Relaxed structures from a DFT study of interstitial H in amorphous In-Ga-Zn oxide (In:Ga:Zn = 4:2:3)

They can include metastable forms and reference structures, such as a clean host or a free molecule. Learned potentials proposed many of the starting structures, and made any amorphous part.

A periodic cell (Ga16HIn32O96Zn24, charge +1), relaxed in r2SCAN:
169
Lattice="12.9624 0 0 0 12.9624 0 0 0 12.9624" pbc="T T T"
Ga 0.815 9.076 0.012
In 1.08 5.679 0.26
O 2.356 10.063 0.308
Zn 4.676 4.189 0.385
Zn 1.552 11.859 0.643
Zn 2.671 1.697 0.657
O 9.556 12.3 0.652
Zn 5.009 11.786 0.779
O 12.642 12.003 0.776
O 9.695 5.126 0.934
Ga 9.62 1.123 0.997
In 6.329 1.695 0.995
O 12.888 4.136 1.19
O 12.452 9.043 1.244
O 3.123 12.752 1.182
O 4.033 7.316 1.341
In 9.71 7.319 1.303
O 7.579 7.573 1.268
Zn 5.919 6.663 1.418
In 7.463 9.633 1.359
In 11.01 10.771 1.373
O 11.261 1.731 1.481
O 6.317 3.675 1.457
Zn 3.541 9.182 1.635
O 1.072 1.829 1.752
O 5.251 10.093 1.837
Zn 11.161 4.719 2.001
O 1.23 6.486 2.137
O 9.569 9.394 2.098
O 5.578 0.113 2.208
O 8.223 1.275 2.23
O 3.731 4.114 2.275
In 12.637 0.315 2.548
O 11.142 6.732 2.704
In 3.164 6.043 2.809
Ga 0.386 3.221 2.956
In 12.906 7.928 2.986
Zn 7.344 12.642 3.01
O 2.155 8.976 3.101
Ga 6.265 4.115 3.224
O 7.531 10.752 3.207
O 11.148 11.958 3.168
In 3.409 12.689 3.192
O 5.904 5.932 3.263
O 11.774 4.048 3.707
H 2.455 8.263 3.69
Ga 3.406 3.084 3.784
O 1.302 12.181 3.801
Zn 8.636 1.945 4.038
O 7.857 3.752 4.022
O 1.767 3.936 4.05
Zn 9.043 9.703 4.024
O 12.933 1.736 4.135
In 5.685 10.219 4.058
O 3.216 1.366 4.395
Zn 11.159 5.814 4.439
O 12.581 9.496 4.373
O 3.84 11.104 4.424
O 5.142 3.225 4.47
Ga 6.594 7.078 4.544
Zn 1.677 10.367 4.482
O 8.195 8.01 4.607
O 5.205 8.274 4.582
O 7.383 0.522 4.823
O 2.789 6.551 4.778
O 12.852 6.702 4.976
In 11.684 11.336 5.065
Zn 11.544 2.562 5.21
In 1.282 0.636 5.506
In 5.748 1.578 5.612
O 9.692 2.278 5.604
In 1.241 5.256 5.583
O 9.664 10.796 5.572
O 9.877 5.608 5.79
O 6.366 10.934 5.926
In 8.196 4.285 5.957
In 3.625 8.045 5.99
Zn 8.022 11.924 5.957
O 12.296 0.051 6.144
O 6.941 6.111 6.139
O 1.852 9.25 6.129
In 12.876 8.381 6.252
Zn 4.151 11.402 6.401
O 12.563 3.8 6.517
In 8.886 7.369 6.529
O 2.316 12.141 6.846
O 4.828 0.284 6.896
O 1.944 1.926 7.017
O 6.944 2.703 6.974
O 10.866 7.929 7.034
O 12.352 10.333 6.994
Zn 10.97 4.618 7.236
O 4.314 9.608 7.219
O 1.903 4.792 7.487
O 4.352 6.734 7.49
In 8.987 1.859 7.645
O 8.339 9.232 7.583
Zn 6.373 9.859 7.562
In 10.329 9.947 7.6
Ga 0.913 3.224 7.787
O 9.2 3.962 7.759
O 7.978 12.877 7.836
Zn 3.199 0.765 7.926
Ga 6.282 6.435 7.943
In 1.224 10.786 7.956
Zn 11.811 12.94 8.012
O 0.278 7.686 8.272
Zn 5.996 12.789 8.44
O 10.791 1.539 8.508
O 8.2 6.567 8.472
O 5.763 4.784 8.723
In 3.578 5.186 8.684
O 6.16 8.144 8.738
O 10.481 11.651 8.68
Ga 6.417 3.064 8.785
Ga 11.482 7.323 8.83
O 11.013 5.526 8.959
In 4.138 8.59 9.072
O 5.759 11.024 9.129
O 5.56 1.541 9.301
Ga 8.843 12.064 9.277
O 0.22 12.221 9.259
O 0.369 2.67 9.424
Zn 8.982 5.002 9.391
O 2.237 9.685 9.481
In 8.234 8.451 9.615
O 10.395 8.718 9.565
O 8.034 2.652 9.672
O 3.144 0.321 9.8
O 3.312 3.533 9.851
O 3.123 6.873 9.999
Zn 11.435 2.265 10.091
In 1.152 7.814 10.191
In 1.218 0.916 10.328
O 8.267 10.632 10.301
Zn 11.96 5.182 10.645
O 12.153 7.173 10.714
O 9.04 0.079 10.847
In 4.662 1.009 11.109
In 6.197 10.286 11.079
Ga 8.085 1.62 11.168
Ga 2.222 3.88 11.215
O 8.504 5.149 11.239
O 4.341 9.085 11.207
In 2.994 10.818 11.178
O 0.774 5.007 11.265
O 7.142 8.346 11.348
In 12.341 11.739 11.324
O 12.187 0.928 11.382
Ga 11.117 8.753 11.362
O 12.935 9.582 11.369
O 11.152 3.627 11.553
O 1.48 12.143 11.657
O 4.717 11.854 11.825
O 6.607 1.011 12.03
O 1.619 2.294 12.01
Zn 7.407 6.576 11.962
O 10.642 10.606 11.979
Ga 8.944 11.501 12.01
In 3.874 7.029 12.069
O 1.684 7.563 12.312
O 9.92 7.844 12.338
Ga 9.513 4.147 12.383
O 3.027 4.984 12.577
O 5.627 5.915 12.563
O 8.936 2.367 12.665
O 7.289 10.976 12.798
O 4.378 2.2 12.886
In 12.582 2.392 12.909

A periodic cell (Ga16HIn32O96Zn24, charge +1), relaxed in HSE06:
169
Lattice="12.9624 0 0 0 12.9624 0 0 0 12.9624" pbc="T T T"
Ga 0.822 9.06 0.017
In 1.079 5.673 0.266
O 2.367 10.043 0.302
Zn 4.651 4.172 0.404
Zn 2.652 1.673 0.644
Zn 1.557 11.831 0.64
O 9.561 12.292 0.639
Zn 4.984 11.79 0.786
O 12.647 12 0.775
O 9.684 5.135 0.922
Ga 9.616 1.114 0.986
In 6.323 1.697 0.994
O 12.886 4.139 1.192
O 3.11 12.742 1.206
O 4.034 7.31 1.336
In 9.675 7.33 1.305
O 12.482 9.07 1.265
Zn 5.936 6.677 1.413
O 7.572 7.631 1.373
In 7.467 9.671 1.39
In 11.017 10.775 1.372
O 11.259 1.715 1.46
O 6.287 3.657 1.481
Zn 3.555 9.177 1.648
O 1.052 1.83 1.749
O 5.252 10.108 1.853
Zn 11.167 4.753 1.982
O 1.22 6.508 2.123
O 9.576 9.419 2.097
O 5.574 0.127 2.192
O 8.227 1.274 2.221
O 3.729 4.144 2.31
In 12.631 0.318 2.541
O 11.124 6.749 2.699
In 3.146 6.064 2.799
Ga 0.365 3.212 2.957
In 12.888 7.933 2.986
Zn 7.321 12.659 3.017
O 2.168 8.972 3.107
Ga 6.234 4.114 3.243
O 7.521 10.764 3.228
O 11.18 11.942 3.166
In 3.391 12.691 3.206
O 5.928 5.935 3.265
O 11.755 4.05 3.693
H 2.445 8.263 3.704
Ga 3.382 3.093 3.797
O 1.3 12.174 3.809
Zn 8.624 1.95 4.04
O 1.74 3.937 4.048
Zn 9.042 9.698 4.026
O 12.907 1.727 4.13
O 7.816 3.737 4.053
In 5.686 10.22 4.076
O 3.154 1.374 4.36
Zn 11.167 5.818 4.435
O 12.583 9.483 4.386
O 3.861 11.124 4.424
O 5.117 3.2 4.481
Ga 6.612 7.077 4.543
Zn 1.675 10.356 4.482
O 8.208 8.008 4.63
O 5.228 8.279 4.601
O 7.375 0.528 4.827
O 2.801 6.549 4.767
O 12.861 6.701 4.982
In 11.691 11.323 5.061
Zn 11.533 2.591 5.2
In 1.267 0.629 5.498
In 5.774 1.595 5.636
O 9.686 2.278 5.611
In 1.253 5.264 5.574
O 9.681 10.795 5.568
O 9.876 5.612 5.787
O 6.37 10.932 5.934
In 8.204 4.289 5.961
In 3.638 8.04 5.987
Zn 8.026 11.925 5.963
O 12.316 0.007 6.148
O 6.95 6.107 6.139
O 1.871 9.221 6.107
In 12.899 8.378 6.258
Zn 4.142 11.401 6.407
O 12.561 3.808 6.518
In 8.897 7.365 6.535
O 4.828 0.3 6.888
O 2.311 12.133 6.861
O 1.925 1.916 6.996
O 6.948 2.715 6.986
O 10.877 7.927 7.033
O 12.374 10.313 7.007
Zn 10.973 4.635 7.237
O 4.309 9.6 7.227
O 1.918 4.779 7.458
O 4.35 6.731 7.483
O 8.357 9.225 7.577
Zn 6.371 9.858 7.567
In 10.343 9.935 7.584
In 8.99 1.868 7.652
Ga 0.916 3.221 7.77
O 9.204 3.961 7.753
O 7.979 12.889 7.838
Zn 3.192 0.774 7.915
Ga 6.282 6.431 7.933
In 1.212 10.811 7.982
Zn 11.799 12.936 8.014
O 0.292 7.682 8.269
Zn 5.998 12.795 8.434
O 10.774 1.526 8.524
O 8.2 6.574 8.464
O 10.456 11.643 8.633
O 5.761 4.787 8.723
In 3.57 5.203 8.674
O 6.157 8.137 8.724
Ga 6.416 3.066 8.793
Ga 11.499 7.331 8.828
O 11.019 5.54 8.96
In 4.145 8.592 9.071
O 5.777 11.025 9.141
O 5.564 1.544 9.315
Ga 8.84 12.056 9.268
O 0.208 12.223 9.281
O 0.38 2.656 9.405
Zn 9 5.016 9.373
O 2.243 9.699 9.486
In 8.251 8.459 9.59
O 10.405 8.713 9.563
O 8.029 2.639 9.666
O 3.138 0.376 9.801
O 3.299 3.582 9.85
O 3.121 6.891 9.994
Zn 11.457 2.257 10.092
In 1.16 7.838 10.182
In 1.217 0.917 10.336
O 8.277 10.62 10.29
Zn 11.959 5.199 10.654
O 12.178 7.189 10.696
O 9.017 0.065 10.839
In 4.667 0.996 11.111
In 6.214 10.262 11.072
Ga 8.082 1.613 11.164
Ga 2.212 3.883 11.219
O 8.5 5.117 11.219
O 4.356 9.074 11.199
In 3.006 10.793 11.198
O 0.758 4.99 11.296
O 7.169 8.31 11.312
O 12.207 0.928 11.395
Ga 11.135 8.763 11.355
O 12.949 9.583 11.382
In 12.367 11.745 11.352
O 11.149 3.632 11.553
O 1.504 12.132 11.653
Zn 7.323 6.505 11.836
O 4.718 11.844 11.822
O 6.602 1.031 12.036
O 1.607 2.3 12.01
O 10.663 10.62 11.959
Ga 8.957 11.488 11.998
In 3.852 7.021 12.071
O 1.682 7.553 12.304
Ga 9.511 4.142 12.382
O 9.993 7.845 12.369
O 3.015 4.986 12.585
O 5.603 5.918 12.564
O 8.942 2.359 12.653
O 7.312 10.934 12.776
O 4.365 2.185 12.878
In 12.578 2.401 12.911

A periodic cell (Ga16HIn32O96Zn24, charge -1), relaxed in r2SCAN:
169
Lattice="12.9624 0 0 0 12.9624 0 0 0 12.9624" pbc="T T T"
Ga 0.801 9.124 0.018
In 1.094 5.751 0.167
O 2.335 10.118 0.338
O 12.52 4.466 0.398
Zn 4.58 4.29 0.574
Zn 2.584 1.836 0.701
Zn 5.074 11.762 0.71
Zn 1.585 11.938 0.676
O 9.492 12.311 0.719
O 12.653 12.051 0.774
Ga 9.572 1.146 1.022
In 6.279 1.738 1.041
O 9.631 5.123 0.951
O 3.143 12.911 1.095
O 7.555 7.614 1.199
In 9.677 7.312 1.342
O 4.013 7.434 1.338
O 12.462 9.089 1.281
O 11.233 1.729 1.442
In 7.473 9.663 1.414
In 11.019 10.791 1.394
Zn 5.866 6.738 1.493
O 6.209 3.668 1.613
O 0.945 2.174 1.752
Zn 11.306 4.853 1.844
Zn 3.43 9.275 1.774
O 5.212 10.121 1.883
O 5.63 0.052 2.147
O 1.046 6.388 2.125
O 9.556 9.418 2.107
O 8.203 1.292 2.277
O 3.655 4.492 2.408
In 12.636 0.386 2.523
O 11.108 6.733 2.716
In 2.958 6.479 2.904
In 12.887 7.952 3.031
Zn 7.364 12.626 3.027
In 3.578 12.836 3.115
O 2.13 8.76 3.19
O 11.24 11.931 3.192
Ga 0.427 3.109 3.313
Ga 6.416 4.226 3.326
O 6.216 6.036 3.251
O 7.542 10.736 3.277
O 11.947 4.169 3.493
O 1.532 12.704 3.514
Ga 3.615 3.382 3.876
Zn 8.648 1.898 4.101
O 8.006 3.746 4.054
Zn 9.178 9.687 4.069
In 5.658 10.217 4.071
O 3.875 1.552 4.251
O 12.777 1.641 4.268
O 1.85 3.663 4.362
Zn 11.2 5.731 4.42
O 3.801 11.154 4.398
O 11.892 9.11 4.478
Zn 1.971 10.177 4.509
Ga 6.655 7.141 4.615
O 5.2 8.261 4.604
O 5.279 3.627 4.7
O 8.246 8.065 4.698
O 7.304 0.526 4.832
O 2.94 6.273 4.947
H 0.693 11.095 4.926
O 12.902 6.569 5.057
In 11.74 11.181 5.07
In 1.227 0.401 5.507
In 5.649 1.651 5.554
O 9.66 10.856 5.638
O 9.653 2.135 5.702
In 1.289 5.169 5.684
Zn 11.55 1.962 5.753
O 9.925 5.566 5.812
O 6.321 10.936 5.946
In 8.21 4.261 6.008
In 3.592 7.944 5.993
Zn 7.99 11.938 5.957
O 12.191 0.043 6.22
O 6.983 6.12 6.181
O 1.793 9.067 6.23
In 12.781 8.274 6.281
Zn 4.203 11.395 6.418
O 12.517 3.634 6.578
In 8.922 7.326 6.576
O 4.818 0.302 6.915
O 1.894 1.78 6.95
O 2.329 12.039 6.897
O 6.922 2.67 7.001
O 12.329 10.26 7.07
O 10.84 7.881 7.165
O 4.289 9.557 7.185
Zn 10.99 4.584 7.275
O 4.364 6.688 7.53
O 1.923 4.658 7.58
O 8.333 9.22 7.631
Zn 6.368 9.825 7.563
In 10.309 9.934 7.641
In 8.919 1.819 7.708
Ga 0.913 3.094 7.777
O 9.202 3.931 7.801
Zn 3.165 0.687 7.928
O 7.956 12.827 7.884
Ga 6.291 6.42 7.973
In 1.237 10.63 7.972
Zn 11.807 12.808 8.109
O 0.247 7.59 8.343
O 10.804 1.484 8.412
O 8.203 6.55 8.514
Zn 5.959 12.778 8.457
In 3.624 5.117 8.72
O 6.154 8.137 8.739
Ga 6.408 3.034 8.807
O 5.792 4.761 8.752
O 10.466 11.585 8.825
Ga 11.452 7.285 8.939
O 11.013 5.484 9.017
In 4.126 8.573 9.07
O 5.738 10.993 9.111
Ga 8.804 12.03 9.331
O 0.25 12.142 9.284
O 5.598 1.508 9.373
O 0.37 2.588 9.423
Zn 9.007 4.989 9.44
O 2.234 9.599 9.525
O 10.371 8.701 9.641
O 8.031 2.635 9.704
In 8.221 8.425 9.658
O 3.132 0.356 9.818
O 3.419 3.461 9.918
Zn 11.398 2.211 10.018
O 3.239 6.821 10.033
In 1.176 7.472 10.209
In 1.201 0.883 10.361
O 8.229 10.617 10.366
Zn 11.985 5.127 10.765
O 12.105 7.143 10.837
O 8.978 0.078 10.89
O 0.952 5.225 10.892
In 6.166 10.282 11.078
In 4.593 1.09 11.158
Ga 8.028 1.622 11.213
Ga 2.233 3.912 11.177
O 4.334 9.09 11.223
In 2.96 10.786 11.194
O 8.437 5.172 11.265
O 7.069 8.333 11.343
O 12.152 0.914 11.369
O 10.984 3.57 11.37
Ga 11.097 8.756 11.428
O 12.866 9.609 11.421
In 12.322 11.724 11.355
O 1.472 12.141 11.672
O 4.693 11.86 11.785
O 1.559 2.364 12.001
O 10.594 10.632 12.05
O 6.542 1.042 12.083
Zn 7.42 6.619 12.085
In 3.929 7.081 12.105
Ga 8.901 11.508 12.07
O 1.71 7.622 12.32
Ga 9.473 4.168 12.385
O 9.846 7.894 12.383
O 2.993 5.006 12.564
O 8.868 2.385 12.706
O 5.614 5.927 12.663
O 7.224 10.988 12.838
In 12.495 2.447 12.864
O 4.333 2.301 12.95

A periodic cell (Ga16HIn32O96Zn24, charge -1), relaxed in HSE06:
169
Lattice="12.9624 0 0 0 12.9624 0 0 0 12.9624" pbc="T T T"
Ga 0.796 9.111 0.008
In 1.099 5.745 0.166
O 2.336 10.097 0.323
O 12.548 4.455 0.413
Zn 4.569 4.285 0.579
Zn 2.576 1.812 0.69
Zn 5.046 11.757 0.72
Zn 1.591 11.911 0.672
O 9.497 12.307 0.712
O 12.66 12.047 0.783
O 9.644 5.137 0.942
Ga 9.572 1.14 1.018
In 6.265 1.736 1.044
O 3.134 12.894 1.124
O 7.558 7.643 1.206
In 9.671 7.322 1.344
O 4.008 7.427 1.333
O 12.475 9.106 1.285
O 11.238 1.705 1.435
In 7.48 9.68 1.42
In 11.021 10.793 1.391
Zn 5.874 6.756 1.492
O 6.185 3.647 1.638
O 0.94 2.158 1.761
Zn 11.32 4.877 1.838
Zn 3.432 9.267 1.772
O 5.208 10.121 1.891
O 5.622 0.058 2.133
O 1.047 6.414 2.107
O 9.555 9.435 2.111
O 8.206 1.291 2.27
O 3.653 4.513 2.416
In 12.639 0.378 2.53
O 11.106 6.751 2.716
In 2.946 6.487 2.894
In 12.888 7.962 3.016
Zn 7.341 12.639 3.028
In 3.567 12.842 3.134
O 6.241 6.042 3.246
O 2.128 8.764 3.182
O 11.271 11.908 3.192
Ga 0.42 3.092 3.322
Ga 6.405 4.233 3.338
O 7.518 10.739 3.275
O 11.958 4.174 3.482
O 1.534 12.726 3.541
Ga 3.618 3.394 3.874
Zn 8.633 1.903 4.106
O 7.985 3.742 4.076
Zn 9.14 9.695 4.07
In 5.648 10.215 4.076
O 3.925 1.57 4.208
O 12.76 1.63 4.266
O 1.851 3.663 4.353
Zn 11.215 5.73 4.421
O 3.806 11.16 4.397
O 11.967 9.109 4.489
Zn 1.966 10.16 4.524
Ga 6.663 7.138 4.62
O 5.215 8.265 4.621
O 5.267 3.644 4.714
O 8.25 8.057 4.714
O 7.288 0.533 4.83
O 2.939 6.292 4.929
H 0.701 11.13 4.951
O 12.908 6.548 5.093
In 11.748 11.166 5.07
In 1.197 0.371 5.527
In 5.649 1.665 5.555
O 9.669 10.851 5.627
O 9.64 2.117 5.716
In 1.316 5.17 5.672
Zn 11.539 1.954 5.752
O 9.918 5.565 5.807
O 6.322 10.932 5.941
In 8.207 4.264 6.015
In 3.603 7.941 5.995
Zn 7.984 11.947 5.964
O 12.175 0.028 6.227
O 6.986 6.116 6.181
O 1.81 9.048 6.227
In 12.806 8.267 6.289
Zn 4.192 11.393 6.422
O 12.498 3.608 6.591
In 8.93 7.318 6.578
O 4.812 0.313 6.906
O 1.88 1.766 6.931
O 2.318 12.03 6.921
O 6.915 2.673 7.002
O 12.342 10.244 7.079
O 10.846 7.885 7.157
O 4.288 9.549 7.19
Zn 10.983 4.588 7.272
O 4.358 6.681 7.521
O 1.929 4.641 7.556
O 8.34 9.213 7.619
Zn 6.362 9.826 7.563
In 10.312 9.924 7.618
In 8.913 1.829 7.716
Ga 0.91 3.083 7.763
O 9.191 3.932 7.798
Zn 3.161 0.695 7.925
O 7.953 12.838 7.885
Ga 6.286 6.417 7.965
In 1.222 10.644 8
Zn 11.786 12.808 8.122
O 0.253 7.589 8.348
Zn 5.96 12.785 8.447
O 10.765 1.464 8.461
O 8.198 6.558 8.504
O 5.785 4.76 8.74
In 3.619 5.127 8.705
O 6.143 8.13 8.726
Ga 6.4 3.034 8.806
O 10.438 11.57 8.78
Ga 11.457 7.296 8.934
O 11.01 5.499 9.009
In 4.127 8.579 9.07
O 5.747 10.995 9.12
Ga 8.801 12.03 9.325
O 0.233 12.146 9.305
O 5.595 1.51 9.382
O 0.379 2.567 9.409
Zn 9.007 5.005 9.433
O 2.252 9.623 9.523
In 8.224 8.435 9.63
O 10.367 8.696 9.637
O 8.015 2.633 9.703
O 3.127 0.406 9.825
O 3.41 3.5 9.909
Zn 11.417 2.206 10.037
O 3.236 6.831 10.024
In 1.177 7.433 10.204
In 1.2 0.881 10.373
O 8.23 10.618 10.357
Zn 11.98 5.138 10.751
O 12.112 7.154 10.822
O 8.958 0.073 10.885
O 0.949 5.224 10.894
In 6.178 10.27 11.072
In 4.606 1.074 11.16
Ga 8.029 1.626 11.213
Ga 2.23 3.913 11.175
O 4.346 9.078 11.219
In 2.969 10.764 11.205
O 8.445 5.167 11.265
O 7.091 8.325 11.308
O 12.175 0.915 11.393
O 10.996 3.583 11.379
Ga 11.101 8.77 11.417
O 12.863 9.62 11.429
In 12.343 11.73 11.383
O 1.492 12.131 11.667
O 4.691 11.848 11.784
O 1.553 2.373 12.002
O 10.605 10.652 12.036
O 6.542 1.065 12.09
Zn 7.391 6.604 12.051
In 3.918 7.077 12.102
Ga 8.907 11.506 12.061
O 1.701 7.609 12.308
Ga 9.481 4.169 12.387
O 9.894 7.909 12.41
O 2.986 5.011 12.56
O 8.886 2.383 12.695
O 5.601 5.938 12.664
O 7.239 10.962 12.823
O 4.325 2.286 12.94
In 12.502 2.447 12.883

A periodic cell (Ga16In32O96Zn24), relaxed in r2SCAN:
168
Lattice="12.9624 0 0 0 12.9624 0 0 0 12.9624" pbc="T T T"
In 1.108 5.725 0.134
O 2.352 10.107 0.287
Zn 4.583 4.267 0.514
O 12.65 4.355 0.594
Zn 1.544 11.882 0.636
Zn 2.586 1.81 0.68
O 9.52 12.329 0.671
Zn 4.993 11.792 0.756
O 12.635 12.056 0.786
O 9.677 5.181 0.911
Ga 9.581 1.159 0.999
In 6.266 1.731 1.013
O 7.575 7.613 1.227
O 12.462 9.089 1.221
O 3.046 12.873 1.19
O 4.046 7.386 1.301
In 9.711 7.362 1.311
Zn 5.907 6.691 1.445
In 7.449 9.663 1.355
In 11.011 10.796 1.363
O 11.239 1.732 1.453
O 6.238 3.688 1.518
Zn 3.461 9.232 1.722
O 0.974 2.05 1.783
O 5.213 10.127 1.839
Zn 11.298 4.882 1.854
O 1.102 6.349 2.098
O 9.556 9.444 2.098
O 5.549 0.11 2.188
O 8.187 1.305 2.234
O 3.647 4.388 2.368
In 12.614 0.355 2.525
O 11.156 6.822 2.712
In 3.02 6.413 2.878
In 0.043 7.963 2.952
Zn 7.319 12.66 2.996
O 2.185 8.741 3.122
Ga 0.372 3.154 3.214
O 7.515 10.772 3.205
O 11.151 11.979 3.178
In 3.43 12.725 3.179
Ga 6.335 4.17 3.263
O 6.097 5.984 3.251
O 11.858 4.148 3.523
Ga 3.453 3.243 3.803
O 1.325 12.171 3.81
O 7.916 3.733 4.047
Zn 9.056 9.756 4.025
In 5.667 10.222 4.045
Zn 8.652 1.919 4.063
O 12.887 1.64 4.215
O 1.756 3.79 4.271
Zn 1.755 10.226 4.341
O 3.342 1.436 4.36
Zn 11.199 5.792 4.393
O 12.592 9.507 4.364
O 3.827 11.118 4.407
O 5.18 3.332 4.504
Ga 6.64 7.127 4.561
O 8.228 8.071 4.641
O 5.209 8.271 4.561
O 7.325 0.532 4.809
O 2.917 6.336 4.933
O 12.885 6.68 5.006
In 11.726 11.345 5.054
In 1.373 0.591 5.508
In 5.682 1.603 5.578
O 9.692 2.134 5.649
O 9.68 10.853 5.577
Zn 11.598 2.016 5.669
In 1.253 5.246 5.653
O 9.909 5.606 5.767
In 3.584 8.034 5.929
O 6.364 10.936 5.911
Zn 8.004 11.951 5.941
In 8.197 4.302 5.971
O 6.968 6.133 6.141
O 12.285 0.111 6.184
In 12.87 8.388 6.231
O 1.837 9.26 6.156
Zn 4.151 11.396 6.392
O 12.536 3.657 6.543
In 8.922 7.371 6.533
O 4.823 0.285 6.893
O 2.328 12.132 6.879
O 1.97 1.907 7.021
O 6.918 2.701 6.966
O 10.881 7.962 7.033
O 12.346 10.377 6.976
Zn 10.987 4.594 7.199
O 4.315 9.592 7.17
O 4.358 6.751 7.489
Zn 6.374 9.858 7.54
O 1.853 4.793 7.576
O 8.35 9.252 7.586
In 10.327 9.973 7.595
In 8.935 1.849 7.663
Ga 0.921 3.189 7.803
O 9.205 3.955 7.751
O 7.966 12.858 7.846
Ga 6.284 6.456 7.932
In 1.256 10.713 7.946
Zn 3.215 0.756 7.958
Zn 11.825 12.876 8.068
O 0.275 7.702 8.281
O 10.81 1.529 8.402
Zn 5.98 12.791 8.443
O 8.214 6.583 8.461
O 5.782 4.793 8.707
In 3.607 5.175 8.671
O 6.17 8.165 8.721
Ga 6.399 3.064 8.777
Ga 11.48 7.337 8.838
O 10.482 11.634 8.757
O 11.034 5.536 8.913
In 4.138 8.599 9.041
O 5.741 11.021 9.111
O 5.554 1.539 9.311
Ga 8.823 12.062 9.294
O 0.251 12.187 9.253
O 0.367 2.638 9.432
Zn 9.019 5.028 9.38
O 2.247 9.648 9.485
In 8.23 8.461 9.618
O 10.389 8.731 9.563
O 8.023 2.646 9.657
O 3.138 0.331 9.826
O 3.365 3.489 9.822
Zn 11.403 2.244 10.015
O 3.221 6.86 10
In 1.18 7.565 10.178
In 1.208 0.911 10.345
O 8.247 10.642 10.319
Zn 12.002 5.158 10.631
O 12.115 7.169 10.738
O 8.999 0.103 10.852
O 0.938 5.229 10.916
In 4.626 1.071 11.132
Ga 2.226 3.911 11.133
In 6.179 10.302 11.071
Ga 8.066 1.658 11.184
O 8.485 5.188 11.214
O 4.349 9.112 11.19
In 2.975 10.821 11.158
O 12.151 0.924 11.347
O 7.111 8.358 11.331
In 12.321 11.732 11.289
O 11.059 3.63 11.377
Ga 11.112 8.769 11.364
O 12.891 9.61 11.358
O 1.456 12.151 11.652
O 4.689 11.889 11.819
O 6.573 1.081 12.044
O 1.571 2.366 11.989
Zn 7.424 6.614 12.01
O 10.616 10.644 11.993
Ga 8.922 11.528 12.028
In 3.936 7.079 12.069
O 1.711 7.613 12.293
O 9.877 7.917 12.344
Ga 9.518 4.204 12.355
O 3.022 4.997 12.51
O 5.64 5.929 12.597
O 8.933 2.413 12.662
O 7.254 11.011 12.799
O 4.325 2.25 12.927
In 12.499 2.423 12.854
Ga 0.811 9.121 12.931
